Relaxed structures from a DFT study of interstitial H in amorphous In-Ga-Zn oxide (In:Ga:Zn = 1:2:1)

They can include metastable forms and reference structures, such as a clean host or a free molecule. Learned potentials proposed many of the starting structures, and made any amorphous part.

A periodic cell (Ga36HIn18O99Zn18, charge +1), relaxed in r2SCAN:
172
Lattice="13.0226 0 0 0 13.0226 0 0 0 13.0226" pbc="T T T"
O 10.985 12.943 0.161
Zn 7.088 1.551 0.294
O 0.897 12.154 0.254
O 2.212 6.577 0.427
O 6.432 9.206 0.439
Ga 5.992 7.421 0.561
Zn 9.011 6.843 0.767
O 4.083 11.163 0.829
O 10.872 2.906 0.914
Ga 10.762 9.132 0.947
O 7.304 3.578 0.98
O 6.051 13.018 1.083
Zn 2.223 11.048 1.155
O 1.518 9.295 1.328
O 11.867 7.646 1.43
O 8.658 1.237 1.515
In 12.324 12.18 1.605
O 4.54 2.461 1.736
O 9.915 5.379 1.698
O 9.186 8.546 1.726
In 5.957 10.848 1.816
O 11.651 10.323 1.991
In 9.108 3.232 2.124
In 5.515 4.441 2.089
In 1.633 5.534 2.089
O 5.603 6.627 2.184
Zn 12.425 2.904 2.314
O 8.063 11.327 2.28
Ga 11.511 6.102 2.358
O 12.787 4.788 2.51
Zn 0.085 8.76 2.465
O 1.377 2.299 2.645
Zn 5.091 0.702 2.678
Ga 8.285 0.059 2.824
O 3.291 4.609 2.797
O 12.237 0.877 2.945
Ga 3.128 2.78 2.976
Ga 8.454 9.634 3.027
O 1.003 11.915 3.062
O 6.666 9.213 3.226
O 1.031 7.001 3.384
Ga 1.076 0.737 3.578
O 10.688 3.074 3.634
Ga 5.516 7.844 3.605
O 5.224 11.8 3.627
O 6.877 0.875 3.791
O 8.079 4.003 3.84
O 3.942 8.809 3.767
O 3.526 1.181 3.85
O 9.677 0.058 4.077
O 5.298 3.73 4.062
O 11.176 6.45 4.218
Ga 10.971 1.359 4.264
O 12.767 9.168 4.335
Zn 3.873 10.696 4.424
O 9.6 9.723 4.456
Ga 0.336 10.894 4.528
In 2.111 8.235 4.622
In 9.729 4.895 4.729
Zn 11.013 8.45 4.784
In 6.867 2.726 5.037
Zn 0.051 5.933 4.96
O 5.721 6.74 5.083
O 2.028 10.31 5.115
Ga 6.197 12.564 5.051
Ga 4.863 5.072 5.247
O 1.232 0.717 5.397
O 0.627 4.142 5.511
In 9.812 11.538 5.459
O 12.116 11.728 5.577
O 7.6 11.642 5.762
In 3.326 0.793 5.923
O 3.252 5.517 5.9
H 4.512 7.638 5.876
O 11.606 1.367 5.967
O 8.847 6.336 6.077
O 1.085 7.201 6.086
O 4.016 11.853 6.096
O 5.704 0.982 6.181
Zn 12.197 3.209 6.33
O 10.367 3.872 6.356
Ga 2.181 4.106 6.442
O 3.949 8.205 6.466
Ga 12.864 0.104 6.649
O 8.099 2.104 6.585
O 6.02 4.385 6.581
Zn 7.026 6.13 6.599
O 3.318 2.697 6.727
O 10.875 8.564 6.904
O 11.835 6.133 7.198
In 2.55 10.79 7.177
Ga 10.154 6.764 7.28
Zn 12.798 8.036 7.335
Zn 7.166 10.933 7.52
O 10.121 11.526 7.533
Ga 7.004 1.013 7.627
Ga 9.481 2.903 7.567
O 1.391 12.511 7.623
In 2.414 6.969 7.678
Zn 4.89 3.26 7.78
O 1.284 9.299 7.838
Ga 5.057 8.507 7.952
O 8.318 9.45 8.039
O 6.425 7.301 8.106
Ga 10.123 9.782 8.121
O 5.371 10.288 8.109
O 1.978 4.904 8.155
O 12.301 3.298 8.25
O 12.162 0.319 8.487
O 7.354 12.534 8.568
O 9.419 1.448 8.735
O 6.119 2.081 8.805
In 12.839 5.203 8.842
Ga 10.378 12.92 8.78
O 9.183 4.03 9.013
O 9.232 6.838 8.957
O 0.703 7.126 9.029
O 3.722 7.896 9.033
Ga 7.812 8.018 9.038
O 2.853 11.105 9.314
Ga 1.252 12.191 9.444
O 4.091 3.458 9.631
Ga 4.602 10.887 9.732
In 12.716 2.017 9.752
O 10.808 9.303 9.754
Ga 2.589 4.432 9.887
In 1.077 8.988 9.953
Ga 9.7 5.406 10.095
O 11.463 5.829 10.292
O 0.296 10.883 10.28
Ga 5.569 2.715 10.43
O 0.915 3.801 10.39
O 10.195 12.128 10.408
Zn 7.048 12.743 10.43
O 1.145 0.66 10.52
In 8.93 2.593 10.562
O 5.125 12.368 10.632
O 5.243 9.392 10.685
O 3.088 5.958 10.765
O 7.965 8.575 10.809
O 7.008 3.736 10.88
Ga 3.957 7.879 10.858
Zn 11.576 10.896 10.856
O 11.009 2.191 11.026
Ga 9.773 8.791 11.18
O 2.552 8.897 11.456
O 8.104 0.964 11.63
O 9.222 4.599 11.721
Ga 6.737 9.682 11.72
Ga 12.016 6.74 11.827
O 0.053 8.2 11.795
O 7.475 11.332 11.796
O 5.341 1.854 12.046
Zn 0.702 3.882 12.336
O 10.276 7.397 12.254
In 9.268 12.215 12.298
Ga 1.318 0.658 12.383
O 4.685 7.154 12.365
O 10.313 10.137 12.396
Ga 7.085 4.635 12.457
Ga 3.548 5.598 12.521
In 4.616 12.752 12.585
Ga 11.377 1.645 12.726
O 0.17 2.018 12.841
O 2.591 3.941 12.825
O 12.471 5.271 12.819
O 3.016 1.031 12.867
Zn 10.698 4.553 12.938
O 7.376 6.386 12.943
Ga 1.59 8.229 12.89
Ga 3.938 2.692 13.01
O 5.091 4.554 12.984

A periodic cell (Ga36HIn18O99Zn18, charge +1), relaxed in HSE06:
172
Lattice="13.0226 0 0 0 13.0226 0 0 0 13.0226" pbc="T T T"
O 10.974 12.95 0.161
Zn 7.102 1.553 0.294
O 0.895 12.164 0.257
O 2.222 6.561 0.44
O 6.411 9.216 0.435
Ga 5.986 7.427 0.562
Zn 9.018 6.847 0.766
O 4.091 11.182 0.839
O 10.865 2.903 0.913
Ga 10.758 9.134 0.943
O 7.302 3.591 0.992
O 6.051 0 1.081
Zn 2.225 11.024 1.112
O 1.518 9.278 1.308
O 11.851 7.649 1.445
O 8.655 1.261 1.538
In 12.321 12.176 1.589
O 4.519 2.461 1.718
O 9.924 5.38 1.692
O 9.177 8.564 1.714
In 5.949 10.854 1.829
O 11.652 10.328 1.968
In 9.111 3.246 2.129
In 5.484 4.443 2.073
In 1.651 5.561 2.119
O 5.578 6.635 2.181
Zn 12.419 2.915 2.319
O 8.04 11.335 2.306
Ga 11.515 6.096 2.36
O 12.809 4.801 2.475
Zn 0.08 8.769 2.454
Zn 5.109 0.716 2.682
O 1.36 2.26 2.668
Ga 8.293 0.066 2.824
O 3.277 4.578 2.788
O 12.21 0.858 2.932
Ga 3.104 2.754 2.954
Ga 8.443 9.637 3.024
O 0.966 11.907 3.071
O 6.659 9.208 3.212
O 1.045 7.011 3.404
Ga 1.013 0.713 3.597
O 10.707 3.077 3.627
Ga 5.508 7.846 3.605
O 5.232 11.8 3.647
O 6.891 0.889 3.793
O 3.941 8.811 3.797
O 3.581 1.218 3.867
O 8.127 3.987 3.864
O 5.349 3.77 4.041
O 9.667 0.063 4.092
O 11.178 6.431 4.218
Ga 10.961 1.36 4.253
O 12.749 9.168 4.323
O 9.591 9.726 4.448
Zn 3.879 10.699 4.465
Ga 0.319 10.886 4.531
In 2.114 8.243 4.635
In 9.751 4.888 4.752
Zn 11.003 8.45 4.781
In 6.877 2.74 5.028
Zn 0.059 5.941 4.982
Ga 6.233 12.576 5.034
O 5.725 6.749 5.083
O 2.006 10.299 5.125
Ga 4.876 5.079 5.24
O 1.247 0.673 5.4
O 0.63 4.151 5.528
In 9.807 11.533 5.452
O 12.102 11.719 5.579
O 7.609 11.637 5.759
In 3.338 0.801 5.904
O 11.641 1.369 5.93
O 3.26 5.502 5.878
H 4.515 7.629 5.887
O 8.862 6.322 6.088
O 1.101 7.214 6.098
O 3.963 11.857 6.122
O 5.702 0.96 6.172
Zn 12.197 3.202 6.343
O 10.357 3.839 6.363
Ga 2.189 4.113 6.446
O 3.957 8.189 6.481
O 8.061 2.115 6.596
O 6.018 4.387 6.575
Zn 7.029 6.137 6.597
Ga 12.849 0.094 6.651
O 3.303 2.687 6.738
O 10.879 8.564 6.911
O 11.834 6.132 7.202
In 2.505 10.806 7.183
Ga 10.159 6.772 7.29
Zn 12.803 8.031 7.346
Zn 7.174 10.938 7.524
O 10.111 11.527 7.522
Ga 6.969 1.015 7.628
Ga 9.439 2.907 7.573
O 1.334 12.483 7.65
In 2.414 6.984 7.69
Zn 4.876 3.271 7.781
O 1.306 9.285 7.866
Ga 5.063 8.503 7.958
O 8.324 9.448 8.043
O 6.438 7.309 8.109
Ga 10.121 9.787 8.115
O 5.389 10.276 8.123
O 1.999 4.928 8.152
O 12.345 3.308 8.252
O 12.125 0.358 8.464
O 7.343 12.545 8.565
O 9.402 1.455 8.74
O 6.088 2.076 8.806
In 12.849 5.206 8.837
Ga 10.362 12.93 8.763
O 9.173 4.027 9.021
O 9.232 6.835 8.958
O 0.701 7.124 9.029
O 3.741 7.876 9.037
Ga 7.821 8.021 9.041
O 2.873 11.136 9.304
Ga 1.269 12.18 9.468
O 4.106 3.496 9.639
In 12.706 2.015 9.741
O 10.795 9.304 9.748
Ga 4.61 10.886 9.73
Ga 2.591 4.446 9.887
In 1.077 8.971 9.966
Ga 9.702 5.402 10.091
O 11.461 5.831 10.27
O 0.313 10.865 10.289
Ga 5.573 2.733 10.429
O 0.924 3.801 10.375
O 10.218 12.127 10.387
Zn 7.05 12.741 10.433
O 1.115 0.653 10.522
In 8.941 2.598 10.57
O 5.243 9.395 10.691
O 5.139 12.341 10.662
O 3.08 5.968 10.772
O 7.966 8.577 10.809
Zn 11.584 10.879 10.837
O 7.018 3.729 10.9
Ga 3.964 7.88 10.861
O 11.015 2.185 11.026
Ga 9.77 8.794 11.18
O 2.55 8.883 11.454
O 8.121 0.965 11.629
O 9.231 4.599 11.712
Ga 6.738 9.687 11.721
Ga 12.009 6.731 11.808
O 0.065 8.171 11.788
O 7.513 11.318 11.779
O 5.337 1.859 12.034
O 10.281 7.4 12.245
Zn 0.709 3.882 12.319
In 9.293 12.215 12.253
Ga 1.312 0.662 12.38
O 4.689 7.149 12.362
O 10.324 10.133 12.386
Ga 7.077 4.638 12.47
Ga 3.551 5.594 12.515
In 4.621 12.758 12.593
Ga 11.38 1.648 12.728
O 3.017 1.021 12.834
O 0.169 2.019 12.841
O 2.608 3.931 12.782
O 12.466 5.266 12.79
Zn 10.699 4.55 12.941
Ga 1.594 8.202 12.884
Ga 3.933 2.679 12.992
O 5.096 4.564 12.986
O 7.372 6.388 12.959

A periodic cell (Ga36HIn18O99Zn18, charge -1), relaxed in r2SCAN:
172
Lattice="13.0226 0 0 0 13.0226 0 0 0 13.0226" pbc="T T T"
Ga 4.027 2.719 0.048
O 5.182 4.57 0.05
O 11.034 12.918 0.08
Zn 7.102 1.512 0.218
O 0.964 12.203 0.313
O 6.477 9.213 0.419
Ga 6.087 7.42 0.547
O 2.3 6.55 0.653
O 7.439 3.514 0.837
O 4.081 11.161 0.815
O 10.931 2.876 0.897
Zn 9.061 6.785 0.854
Ga 10.744 9.058 0.881
O 6.028 0.026 1.05
Zn 2.224 10.967 1.129
O 8.696 1.139 1.417
O 11.865 7.584 1.433
O 1.47 9.258 1.365
In 12.321 12.151 1.575
O 10.001 5.315 1.713
O 9.182 8.516 1.737
O 4.607 2.57 1.806
O 11.623 10.294 1.869
In 5.877 10.772 1.886
Zn 12.8 2.818 2.021
In 9.154 3.137 2.051
In 5.96 4.435 2.168
O 5.799 6.598 2.163
O 8.003 11.318 2.284
O 13.016 4.704 2.404
Ga 11.682 5.991 2.354
O 1.59 2.013 2.523
In 1.92 5.698 2.52
Zn 0.025 8.745 2.538
Zn 5.144 0.693 2.671
Ga 8.312 0.04 2.798
O 12.237 0.971 2.887
Ga 8.386 9.604 3.002
Ga 3.244 2.698 3.11
O 0.87 11.855 3.09
O 6.614 9.16 3.167
H 2.601 4.146 3.328
O 0.825 7.096 3.521
Ga 1.015 0.645 3.579
O 7.823 4.061 3.621
Ga 5.356 7.808 3.585
O 3.981 9.062 3.636
O 10.439 3.062 3.692
O 5.255 11.845 3.665
O 6.944 0.957 3.755
O 3.534 6.397 3.806
O 9.74 0.025 4.012
O 3.745 1.182 3.997
O 5.009 3.889 3.985
Ga 10.979 1.393 4.232
O 11.14 6.35 4.184
O 12.466 9.214 4.324
O 9.48 9.699 4.463
Zn 3.855 10.758 4.529
In 9.602 4.862 4.628
Ga 0.243 10.809 4.565
In 2.384 8.092 4.661
Zn 10.831 8.347 4.733
In 6.65 2.85 5.038
Ga 6.287 12.644 4.998
Ga 4.627 5.41 5.065
O 5.826 6.838 5.081
O 1.91 10.221 5.087
Zn 12.978 6.059 5.174
O 1.238 0.728 5.378
In 9.841 11.513 5.424
O 0.656 4.233 5.603
O 12.087 11.795 5.57
O 7.65 11.71 5.756
O 11.65 1.439 5.928
In 3.297 0.721 6.03
O 8.838 6.325 5.996
O 5.692 0.983 6.151
O 1.139 7.279 6.17
O 3.905 11.781 6.196
O 10.346 3.96 6.321
Zn 12.18 3.282 6.352
O 5.991 4.405 6.414
O 8.044 2.199 6.505
O 3.434 5.413 6.452
Zn 6.983 6.146 6.492
Ga 12.887 0.126 6.646
Ga 2.157 4.066 6.611
O 3.537 8.613 6.635
O 3.243 2.618 6.853
O 10.794 8.546 6.873
O 11.847 6.183 7.184
Ga 10.126 6.754 7.224
In 2.412 10.569 7.154
Zn 12.788 8.133 7.327
Ga 9.441 2.95 7.489
Zn 7.172 10.986 7.502
O 10.136 11.539 7.513
Ga 6.98 1.093 7.581
O 1.421 12.526 7.631
Zn 4.852 3.45 7.711
In 2.471 6.91 7.744
Ga 4.973 8.518 7.777
O 6.409 7.369 7.961
O 8.334 9.522 8.048
O 0.712 9.673 8.003
Ga 10.145 9.793 8.104
O 5.48 10.241 8.182
O 12.272 3.367 8.287
O 1.84 4.862 8.303
O 12.162 0.361 8.469
O 7.341 12.616 8.521
O 9.417 1.486 8.655
O 6.063 2.167 8.726
Ga 10.373 12.952 8.733
In 12.818 5.285 8.873
O 9.171 6.854 8.892
O 9.192 4.053 8.967
O 0.765 7.2 9.044
Ga 7.752 8.067 8.952
O 3.867 7.754 9.069
O 2.794 10.949 9.304
Ga 1.237 12.148 9.437
O 4.108 3.593 9.622
In 12.764 2.044 9.738
Ga 4.57 10.864 9.696
O 10.81 9.328 9.758
Ga 2.554 4.445 9.995
Ga 9.674 5.444 10.038
In 0.993 9.05 10.036
O 11.415 5.952 10.266
Ga 5.557 2.762 10.375
O 10.16 12.163 10.361
Zn 7.004 12.758 10.375
O 1.159 0.655 10.532
In 8.957 2.606 10.503
O 0.911 3.754 10.517
O 0.329 10.979 10.529
O 5.064 12.391 10.57
O 7.016 3.776 10.802
O 7.914 8.591 10.751
O 5.153 9.455 10.786
Zn 11.545 10.953 10.848
O 2.992 5.957 10.924
Ga 3.958 7.879 10.89
O 11.036 2.183 11
Ga 9.712 8.833 11.149
O 2.517 8.826 11.513
O 8.108 0.983 11.553
O 9.247 4.601 11.659
Ga 6.71 9.713 11.702
O 7.441 11.373 11.745
Ga 11.965 6.766 11.866
O 0.051 8.177 11.863
O 5.37 1.899 12.006
O 10.264 7.5 12.302
In 9.25 12.236 12.271
Ga 1.37 0.685 12.4
Ga 7.106 4.649 12.383
O 4.743 7.141 12.378
O 10.227 10.174 12.367
Zn 0.78 3.96 12.456
Ga 3.599 5.611 12.644
In 4.623 12.735 12.552
Ga 11.414 1.629 12.689
O 3.078 1.071 12.847
O 12.426 5.263 12.776
O 0.206 2.037 12.935
Zn 10.684 4.513 12.917
O 7.467 6.373 12.911
O 2.661 3.952 12.958
Ga 1.589 8.137 12.97

A periodic cell (Ga36HIn18O99Zn18, charge -1), relaxed in HSE06:
172
Lattice="13.0226 0 0 0 13.0226 0 0 0 13.0226" pbc="T T T"
Ga 4.018 2.709 0.038
O 5.185 4.581 0.061
O 11.004 12.93 0.106
Zn 7.12 1.519 0.228
O 0.96 12.206 0.311
O 6.458 9.224 0.412
Ga 6.083 7.428 0.543
O 2.314 6.54 0.658
Zn 9.071 6.803 0.843
O 4.093 11.176 0.818
O 10.927 2.877 0.902
O 7.434 3.549 0.868
Ga 10.748 9.074 0.883
O 6.024 0.043 1.05
Zn 2.23 10.949 1.082
O 1.474 9.246 1.334
O 11.847 7.595 1.438
O 8.679 1.195 1.468
In 12.325 12.157 1.568
O 10.008 5.328 1.7
O 9.176 8.547 1.719
O 4.57 2.575 1.799
O 11.629 10.311 1.851
In 5.877 10.788 1.891
Zn 12.742 2.839 2.064
In 9.16 3.172 2.074
In 5.939 4.453 2.154
O 5.794 6.613 2.16
O 7.986 11.342 2.304
O 13.019 4.732 2.403
Ga 11.674 6.004 2.361
O 1.534 2.014 2.541
In 1.917 5.714 2.525
Zn 0.033 8.747 2.524
Zn 5.146 0.712 2.68
Ga 8.301 0.064 2.813
O 12.21 0.951 2.889
Ga 8.384 9.624 2.995
Ga 3.191 2.68 3.072
O 0.846 11.86 3.101
O 6.615 9.174 3.154
H 2.626 4.154 3.331
O 0.84 7.111 3.525
Ga 0.974 0.64 3.595
Ga 5.37 7.819 3.586
O 10.493 3.083 3.679
O 7.879 4.062 3.661
O 3.986 9.049 3.664
O 5.249 11.852 3.667
O 6.928 0.969 3.771
O 3.518 6.384 3.809
O 9.711 0.05 4.042
O 3.73 1.204 3.987
O 5.063 3.915 3.969
Ga 10.967 1.399 4.234
O 11.137 6.348 4.188
O 12.458 9.222 4.301
O 9.475 9.719 4.456
Zn 3.848 10.758 4.535
Ga 0.236 10.806 4.568
In 9.628 4.857 4.658
In 2.393 8.085 4.675
Zn 10.831 8.367 4.741
In 6.666 2.874 5.037
Ga 6.282 12.65 4.999
Ga 4.628 5.411 5.055
O 5.823 6.84 5.073
O 1.898 10.206 5.092
Zn 12.989 6.052 5.17
O 1.24 0.707 5.385
In 9.825 11.524 5.423
O 0.654 4.228 5.616
O 12.075 11.782 5.575
O 7.637 11.71 5.755
O 11.671 1.43 5.908
In 3.299 0.734 6.006
O 8.848 6.309 6.017
O 5.674 0.975 6.151
O 1.149 7.268 6.171
O 3.87 11.796 6.191
O 10.332 3.916 6.33
Zn 12.177 3.266 6.371
O 5.99 4.403 6.415
O 3.437 5.407 6.443
O 8.011 2.195 6.523
Zn 6.98 6.151 6.488
Ga 12.879 0.111 6.646
Ga 2.158 4.067 6.613
O 3.535 8.611 6.648
O 3.231 2.612 6.857
O 10.796 8.546 6.878
O 11.839 6.18 7.189
Ga 10.127 6.763 7.237
In 2.406 10.573 7.151
Zn 12.8 8.12 7.332
Ga 9.403 2.944 7.504
Zn 7.172 10.987 7.508
O 10.122 11.541 7.505
Ga 6.939 1.09 7.585
O 1.384 12.489 7.639
Zn 4.843 3.449 7.712
In 2.479 6.905 7.739
Ga 4.971 8.519 7.786
O 6.414 7.38 7.961
O 0.747 9.642 8.015
O 8.332 9.517 8.05
Ga 10.136 9.796 8.095
O 5.474 10.241 8.181
O 12.304 3.368 8.297
O 1.853 4.867 8.302
O 12.146 0.388 8.45
O 7.319 12.622 8.524
O 9.409 1.485 8.669
O 6.044 2.165 8.738
Ga 10.374 12.959 8.72
In 12.828 5.282 8.857
O 9.173 6.847 8.902
O 9.181 4.044 8.98
O 0.776 7.184 9.038
Ga 7.757 8.062 8.955
O 3.876 7.731 9.066
O 2.817 10.968 9.292
Ga 1.257 12.128 9.444
O 4.12 3.617 9.63
In 12.761 2.037 9.739
O 10.794 9.322 9.744
Ga 4.58 10.861 9.701
Ga 2.557 4.447 9.995
Ga 9.682 5.434 10.038
In 1.012 9.024 10.033
O 11.425 5.935 10.248
O 10.203 12.158 10.344
Ga 5.561 2.781 10.381
Zn 7.007 12.759 10.384
O 1.142 0.637 10.526
In 8.97 2.605 10.516
O 0.929 3.73 10.505
O 0.349 10.948 10.52
O 5.079 12.366 10.606
O 7.92 8.589 10.75
O 7.027 3.768 10.829
O 5.167 9.444 10.774
Zn 11.563 10.915 10.82
O 2.996 5.955 10.926
Ga 3.969 7.867 10.883
O 11.039 2.169 11.005
Ga 9.716 8.821 11.144
O 2.527 8.811 11.502
O 8.129 0.979 11.565
O 9.26 4.595 11.655
Ga 6.716 9.713 11.698
O 7.484 11.354 11.724
Ga 11.969 6.75 11.843
O 0.073 8.143 11.845
O 5.366 1.91 12.004
In 9.283 12.22 12.22
O 10.272 7.482 12.278
Ga 1.363 0.68 12.39
Zn 0.781 3.94 12.438
Ga 7.102 4.658 12.398
O 4.748 7.135 12.371
O 10.249 10.159 12.351
Ga 3.604 5.606 12.639
In 4.625 12.747 12.564
Ga 11.411 1.63 12.698
O 3.073 1.063 12.824
O 12.434 5.257 12.755
O 0.2 2.024 12.921
O 2.671 3.945 12.925
Zn 10.692 4.516 12.924
O 7.465 6.381 12.918
Ga 1.601 8.114 12.954

A periodic cell (Ga36HIn18O99Zn18, charge -1), relaxed in r2SCAN:
172
Lattice="13.0226 0 0 0 13.0226 0 0 0 13.0226" pbc="T T T"
Ga 3.934 2.683 0.025
O 5.149 4.672 0.021
O 11.028 12.947 0.071
O 0.889 12.147 0.224
Zn 7.059 1.574 0.284
O 6.557 9.246 0.439
O 2.036 6.45 0.512
Ga 6.112 7.449 0.523
Zn 8.992 6.85 0.7
O 10.907 2.849 0.842
O 4.045 11.118 0.763
O 7.357 3.608 0.923
Ga 10.884 9.149 1.035
O 5.954 0.064 1.081
Zn 2.184 10.987 1.17
O 1.418 9.257 1.394
O 8.608 1.224 1.534
O 9.909 5.356 1.6
O 11.928 7.668 1.575
In 12.313 12.161 1.581
O 9.251 8.53 1.702
O 4.442 2.623 1.803
In 5.906 10.859 1.8
In 9.146 3.21 2.076
In 5.672 4.549 2.122
O 11.518 10.418 2.147
O 6.342 6.679 2.174
O 8.04 11.379 2.176
O 1.223 2.006 2.319
Zn 12.412 2.838 2.299
In 1.787 5.286 2.293
Ga 11.519 6.031 2.295
O 12.774 4.733 2.404
Zn 4.942 0.77 2.661
Zn 0.326 8.428 2.735
O 3.966 5.848 2.785
Ga 8.177 0.07 2.861
Ga 2.815 2.864 2.887
Ga 8.442 9.682 2.901
O 12.175 0.714 3.01
O 1.039 11.802 3.025
O 6.679 9.315 3.219
Ga 1.101 0.62 3.525
O 5.064 11.788 3.537
O 10.716 3.007 3.587
H 3.678 5.366 3.573
O 1.177 6.848 3.559
Ga 5.714 7.782 3.572
O 4.103 8.702 3.728
O 6.72 0.82 3.787
O 3.308 1.209 3.762
O 8.113 3.924 3.82
O 9.55 0.081 4.144
O 5.328 3.801 4.065
O 11.134 6.398 4.159
Ga 10.942 1.294 4.276
Zn 3.759 10.578 4.297
O 9.481 9.73 4.422
O 12.595 9.05 4.492
Ga 0.33 10.759 4.454
Zn 10.772 8.35 4.588
In 9.749 4.83 4.739
In 2.667 7.696 4.809
In 6.822 2.652 4.971
O 5.982 6.752 5.085
O 1.991 10.123 5.058
Ga 5.931 12.459 5.099
Zn 12.973 5.978 5.162
Ga 5.061 5.163 5.288
O 1.181 0.736 5.36
O 0.644 4.175 5.542
O 3.304 5.587 5.508
In 9.735 11.514 5.459
O 12.135 11.626 5.54
O 7.469 11.666 5.748
In 3.256 0.844 5.873
O 11.586 1.281 5.981
O 4.053 11.876 5.965
O 8.969 6.315 6.086
O 5.605 1.021 6.168
O 1.138 7.217 6.171
Zn 12.273 3.101 6.328
O 10.418 3.738 6.306
Ga 2.258 4.282 6.371
Ga 12.876 0.007 6.602
O 8.033 2.086 6.553
Zn 7.155 6.174 6.638
O 3.636 8.562 6.64
Zn 12.866 8.627 6.574
O 3.31 2.791 6.663
O 6.059 4.431 6.664
O 10.886 8.612 6.862
O 11.891 6.067 7.08
In 2.634 10.585 7.078
Ga 10.276 6.821 7.281
Ga 9.435 2.867 7.508
Zn 7.178 10.928 7.513
O 10.163 11.556 7.518
O 1.423 12.352 7.499
Ga 6.927 0.997 7.586
Zn 4.881 3.266 7.758
Ga 5.013 8.464 7.854
O 1.067 9.322 7.936
In 2.203 7.321 7.954
O 8.399 9.489 7.997
O 2.154 5.122 8.072
O 6.463 7.352 8.066
Ga 10.2 9.814 8.138
O 12.487 3.274 8.223
O 5.473 10.22 8.176
O 12.25 0.298 8.489
O 7.319 12.546 8.546
O 9.425 1.433 8.686
O 6.092 2.062 8.807
In 12.907 5.231 8.752
Ga 10.452 12.956 8.778
O 9.125 4.032 8.921
O 9.248 6.878 8.913
Ga 7.838 8.087 9.002
O 3.836 7.888 9.138
O 2.886 11.021 9.203
Ga 1.304 12.129 9.334
O 0.792 7.004 9.473
O 4.089 3.502 9.586
Ga 4.613 10.847 9.722
In 12.865 2.039 9.78
Ga 2.675 4.609 9.84
O 10.888 9.342 9.779
Ga 9.671 5.399 10.013
O 11.438 5.801 10.145
In 0.806 8.988 10.094
O 1.025 3.911 10.326
O 0.303 10.966 10.345
O 1.317 0.613 10.413
Ga 5.538 2.754 10.412
O 10.163 12.14 10.393
Zn 7.023 12.79 10.403
In 8.92 2.603 10.502
O 5.095 12.379 10.59
O 6.987 3.763 10.839
O 8.017 8.708 10.752
O 5.189 9.451 10.838
O 11.006 2.158 10.897
O 3.281 5.989 10.871
Zn 11.58 10.999 10.941
Ga 3.922 7.924 10.983
Ga 9.828 8.814 11.204
O 2.407 8.829 11.514
O 8.09 1.006 11.616
O 9.246 4.547 11.627
Ga 11.999 6.695 11.678
Ga 6.768 9.738 11.72
O 7.454 11.412 11.8
O 12.915 8.241 11.942
O 5.323 1.903 12.041
O 10.259 7.325 12.165
Ga 1.358 0.613 12.302
Zn 0.777 3.968 12.284
In 9.248 12.26 12.312
Ga 7.056 4.673 12.408
O 10.373 10.136 12.443
O 0.198 2.028 12.475
In 4.594 12.728 12.549
Ga 11.414 1.646 12.596
O 12.432 5.25 12.694
Ga 3.542 5.658 12.669
O 7.421 6.462 12.664
O 4.543 7.326 12.65
O 2.639 3.949 12.826
O 3.022 1.017 12.884
Zn 10.691 4.517 12.873
Ga 1.494 8.133 12.985
